Relaxed structures: P63/mmc Ti2GaN(0001) on P6/mmm BaAg5(0001)

4 cells of Ti2GaN(0001) on 1 of BaAg5(0001), with [2-1-10] along [11-20]; the film is strained by −2.7% and −2.7% in the plane and +1.6% along its normal. The learned potential PET-MAD placed the film on the substrate, for up to three pairs of terminations. DFT then relaxed up to 6 Å on each side of the interface, with the rest of the substrate held and the rest of the film rigid, and the same atoms of each slab alone.

The interface (15 Ag, 3 Ba, 8 Ga, 8 N and 16 Ti atoms), relaxed in r2SCAN+rVV10:
50
Lattice="5.8249 0 0 -2.9125 5.0446 0 0 0 38.4" pbc="T T F"
Ba 0.002 0.008 6.717
Ag 2.907 1.688 6.907
Ag 0.006 3.373 6.901
Ag 2.923 0 9.181
Ag -1.452 2.526 9.175
Ag 1.461 2.528 9.179
Ba 0 0 11.451
Ag 2.912 1.681 11.451
Ag 0 3.363 11.451
Ag -1.456 2.523 13.709
Ag 1.453 2.523 13.701
Ag -0.002 5.041 13.71
Ag 2.901 1.686 15.928
Ag 0.005 3.356 15.951
Ba 2.907 5.044 16.34
Ag 2.912 0.009 18.234
Ag 1.471 2.509 18.232
Ag 4.357 2.509 18.235
Ti 0.001 1.661 20.52
Ti 2.912 1.675 20.528
Ti -1.468 4.204 20.522
Ti 1.468 4.204 20.52
N 1.456 0.832 21.692
N 4.372 0.832 21.69
N 0.002 3.355 21.669
N 2.914 3.357 21.692
Ti -1.451 2.514 22.864
Ti 1.456 2.515 22.862
Ti 0.004 5.034 22.863
Ti 2.915 5.036 22.871
Ga -0.001 1.675 25.054
Ga 2.912 1.675 25.054
Ga -1.457 4.197 25.054
Ga 1.456 4.197 25.054
Ti 1.452 2.517 27.212
Ti 4.365 2.517 27.212
Ti -0.004 5.039 27.212
Ti 2.908 5.039 27.212
N 1.453 0.836 28.399
N 4.365 0.836 28.399
N -0.003 3.358 28.399
N 2.909 3.358 28.399
Ti -0.002 1.675 29.575
Ti 2.911 1.675 29.575
Ti -1.458 4.198 29.575
Ti 1.455 4.198 29.575
Ga 1.454 2.515 31.758
Ga 4.366 2.515 31.758
Ga -0.002 5.037 31.758
Ga 2.91 5.037 31.758

The strained slab of P63/mmc Ti2GaN(0001) alone (8 Ga, 8 N and 16 Ti atoms), relaxed in r2SCAN+rVV10:
32
Lattice="5.8249 0 0 -2.9125 5.0446 0 0 0 25.6" pbc="T T F"
Ti -0.001 1.671 7.189
Ti 2.911 1.671 7.189
Ti -1.457 4.193 7.189
Ti 1.455 4.193 7.189
N 1.457 0.829 8.35
N 4.369 0.829 8.35
N 0.001 3.351 8.35
N 2.913 3.351 8.35
Ti 1.457 2.51 9.525
Ti 4.37 2.51 9.525
Ti 0.001 5.032 9.525
Ti 2.914 5.032 9.525
Ga 0.001 1.67 11.714
Ga 2.914 1.67 11.714
Ga -1.455 4.192 11.714
Ga 1.458 4.192 11.714
Ti 1.454 2.512 13.873
Ti 4.367 2.512 13.873
Ti -0.002 5.034 13.873
Ti 2.911 5.034 13.873
N 1.455 0.83 15.059
N 4.368 0.83 15.059
N -0.001 3.353 15.059
N 2.911 3.353 15.059
Ti 0.001 1.67 16.236
Ti 2.913 1.67 16.236
Ti -1.456 4.192 16.236
Ti 1.457 4.192 16.236
Ga 1.456 2.51 18.418
Ga 4.369 2.51 18.418
Ga 0 5.032 18.418
Ga 2.912 5.032 18.418

The interface (15 Ag, 3 Ba, 8 Ga, 8 N and 16 Ti atoms), relaxed in r2SCAN+rVV10:
50
Lattice="5.8249 0 0 -2.9125 5.0446 0 0 0 38.4" pbc="T T F"
Ag 2.908 0.004 6.684
Ag 1.451 2.524 6.682
Ag 4.365 2.525 6.683
Ba 0.001 0.001 8.78
Ag 2.913 1.686 8.929
Ag 0.004 3.367 8.929
Ag 2.913 0 11.179
Ag -1.456 2.522 11.179
Ag 1.456 2.522 11.179
Ba -0.001 0.002 13.328
Ag 2.909 1.685 13.466
Ag 0.004 3.362 13.465
Ag 2.915 0.003 15.736
Ag -1.455 2.525 15.736
Ag 1.457 2.526 15.739
Ba 0.003 0.004 17.544
Ag 2.904 1.693 18.133
Ag 0.011 3.365 18.135
Ti 2.917 0.016 20.486
Ti -1.455 2.534 20.486
Ti 1.466 2.533 20.492
Ti 0.007 0.012 20.582
N 0.008 1.696 21.681
N 2.921 1.692 21.678
N -1.444 4.212 21.683
N 1.462 4.213 21.682
Ti 0.011 3.373 22.844
Ti 1.472 0.853 22.858
Ti 4.374 0.854 22.858
Ti 2.924 3.367 22.858
Ga 0.005 0.013 25.048
Ga 2.918 0.013 25.048
Ga -1.451 2.535 25.048
Ga 1.461 2.535 25.048
Ti 1.458 0.855 27.207
Ti 4.37 0.855 27.207
Ti 0.002 3.377 27.207
Ti 2.914 3.377 27.207
N 0.003 1.696 28.394
N 2.915 1.696 28.394
N -1.454 4.218 28.394
N 1.459 4.218 28.394
Ti 0.004 0.013 29.57
Ti 2.916 0.013 29.57
Ti -1.452 2.536 29.57
Ti 1.46 2.536 29.57
Ga 1.46 0.853 31.752
Ga 4.372 0.853 31.752
Ga 0.003 3.375 31.752
Ga 2.916 3.375 31.752

The interface (15 Ag, 3 Ba, 8 Ga, 8 N and 16 Ti atoms), relaxed in r2SCAN+rVV10:
50
Lattice="5.8249 0 0 -2.9125 5.0446 0 0 0 38.4" pbc="T T F"
Ba 0.002 0.008 6.799
Ag 2.907 1.688 6.989
Ag 0.006 3.373 6.983
Ag 2.923 0 9.264
Ag -1.452 2.526 9.257
Ag 1.461 2.528 9.261
Ba 0 0 11.533
Ag 2.912 1.681 11.533
Ag 0 3.363 11.533
Ag 1.455 2.518 13.792
Ag 4.368 2.518 13.8
Ag -0.001 5.038 13.8
Ag 2.905 1.674 16.035
Ag 0.004 3.349 16.038
Ba 2.912 5.032 16.361
Ag 1.451 2.51 18.316
Ag 4.365 2.508 18.318
Ag -0.003 5.032 18.318
Ga -0.004 1.581 20.378
Ga 2.91 1.666 20.399
Ga -1.528 4.229 20.378
Ga 1.526 4.232 20.378
Ti 1.453 2.506 22.553
Ti 4.369 2.506 22.557
Ti -0.001 5.026 22.557
Ti 2.912 5.027 22.578
N 1.454 0.827 23.745
N 4.364 0.826 23.745
N -0.002 3.347 23.743
N 2.908 3.346 23.745
Ti -0.004 1.667 24.925
Ti 2.907 1.667 24.924
Ti -1.46 4.188 24.927
Ti 1.451 4.188 24.925
Ga 1.452 2.507 27.105
Ga 4.365 2.507 27.105
Ga -0.004 5.029 27.105
Ga 2.909 5.029 27.105
Ti -0.002 1.665 29.267
Ti 2.91 1.665 29.267
Ti -1.458 4.187 29.267
Ti 1.454 4.187 29.267
N 1.453 0.826 30.45
N 4.366 0.826 30.45
N -0.003 3.348 30.45
N 2.91 3.348 30.45
Ti 1.453 2.504 31.632
Ti 4.366 2.504 31.632
Ti -0.003 5.026 31.632
Ti 2.909 5.026 31.632

The strained slab of P63/mmc Ti2GaN(0001) alone (8 Ga, 8 N and 16 Ti atoms), relaxed in r2SCAN+rVV10:
32
Lattice="5.8249 0 0 -2.9125 5.0446 0 0 0 25.6" pbc="T T F"
Ga 0.002 1.662 7.159
Ga 2.915 1.662 7.159
Ga -1.455 4.184 7.159
Ga 1.457 4.184 7.159
Ti 1.459 2.501 9.343
Ti 4.371 2.501 9.344
Ti 0.002 5.023 9.344
Ti 2.915 5.023 9.344
N 1.455 0.822 10.542
N 4.367 0.822 10.542
N -0.002 3.344 10.542
N 2.911 3.344 10.542
Ti -0.003 1.663 11.714
Ti 2.909 1.663 11.714
Ti -1.46 4.186 11.714
Ti 1.453 4.186 11.714
Ga 1.452 2.504 13.888
Ga 4.364 2.504 13.888
Ga -0.004 5.026 13.888
Ga 2.908 5.026 13.888
Ti -0.002 1.662 16.05
Ti 2.91 1.662 16.05
Ti -1.459 4.185 16.05
Ti 1.454 4.185 16.05
N 1.453 0.823 17.233
N 4.365 0.823 17.233
N -0.003 3.345 17.233
N 2.909 3.345 17.233
Ti 1.453 2.501 18.415
Ti 4.365 2.501 18.415
Ti -0.003 5.023 18.415
Ti 2.909 5.023 18.415
